Relaxed crystal structures

YSeF (Cmcm), relaxed in r2SCANh:
{"group": "Cmcm", "cell": {"a": 5.601, "b": 11.463, "c": 4.084}, "sites": [["Y", "4c", 0, 0.1455, 0.25], ["Se", "4c", 0, 0.6688, 0.25], ["F", "4c", 0, 0.9427, 0.25]]}

YTaO4 (C2/c), relaxed in r2SCANh:
{"group": "I2/a", "cell": {"a": 5.319, "b": 10.94, "c": 5.05, "beta": 95.45}, "sites": [["Y", "4e", 0.25, 0.6184, 0], ["Ta", "4e", 0.25, 0.1483, 0], ["O", "8f", 0.0925, 0.4597, 0.2535], ["O", "8f", 0.992, 0.7186, 0.2803]]}

LuY3W2O12 (P2/c), relaxed in r2SCANh:
{"group": "P2/c", "cell": {"a": 7.567, "b": 5.297, "c": 11.351, "beta": 104.59}, "sites": [["W", "4g", 0.2792, 0.2505, 0.387], ["Lu", "2e", 0, 0.7337, 0.25], ["Y", "2f", 0.5, 0.6833, 0.25], ["Y", "4g", 0.1972, 0.1937, 0.0771], ["O", "4g", 0.1424, 0.5147, 0.4281], ["O", "4g", 0.5099, 0.3592, 0.3893], ["O", "4g", 0.2897, 0.9887, 0.2713], ["O", "4g", 0.3636, 0.1489, 0.5469], ["O", "4g", 0.0623, 0.028, 0.3944], ["O", "4g", 0.2144, 0.4669, 0.2296]]}

YHfO3F (P21/c), relaxed in r2SCANh:
{"group": "P2_1/c", "cell": {"a": 10.746, "b": 5.287, "c": 5.449, "beta": 99.26}, "sites": [["Hf", "4e", 0.1284, 0.0394, 0.2127], ["Y", "4e", 0.3397, 0.9698, 0.7881], ["O", "4e", 0.0299, 0.3198, 0.3582], ["O", "4e", 0.2135, 0.7683, 0.4766], ["O", "4e", 0.2584, 0.2612, 0.5296], ["F", "4e", 0.5265, 0.3026, 0.366]]}

YOF (P21/c), no spin, relaxed in r2SCANh:
{"group": "P2_1/c", "cell": {"a": 5.599, "b": 5.492, "c": 5.585, "beta": 99.7}, "sites": [["Y", "4e", 0.3047, 0.0245, 0.2137], ["F", "4e", 0.053, 0.3128, 0.3583], ["O", "4e", 0.4641, 0.7522, 0.4901]]}

Y2HfWO8 (C2), relaxed in r2SCANh:
{"group": "I2", "cell": {"a": 5.315, "b": 10.946, "c": 5.093, "beta": 95.41}, "sites": [["Y", "2a", 0, 0.6184, 0], ["Y", "2b", 0, 0.8811, 0.5], ["W", "2a", 0, 0.153, 0], ["Hf", "2b", 0, 0.359, 0.5], ["O", "4c", 0.8328, 0.4659, 0.2289], ["O", "4c", 0.6577, 0.5438, 0.72], ["O", "4c", 0.7295, 0.7171, 0.285], ["O", "4c", 0.7481, 0.2779, 0.726]]}

YHfO3F (Fd-3m), relaxed in r2SCANh:
{"group": "Fd-3m", "origin": 2, "cell": {"a": 10.425}, "sites": [["Hf", "16c", 0, 0, 0], ["Y", "16d", 0.5, 0.5, 0.5], ["O", "48f", 0.3586, 0.125, 0.125], ["F", "8a", 0.125, 0.125, 0.125], ["F", "8b", 0.375, 0.375, 0.375]]}
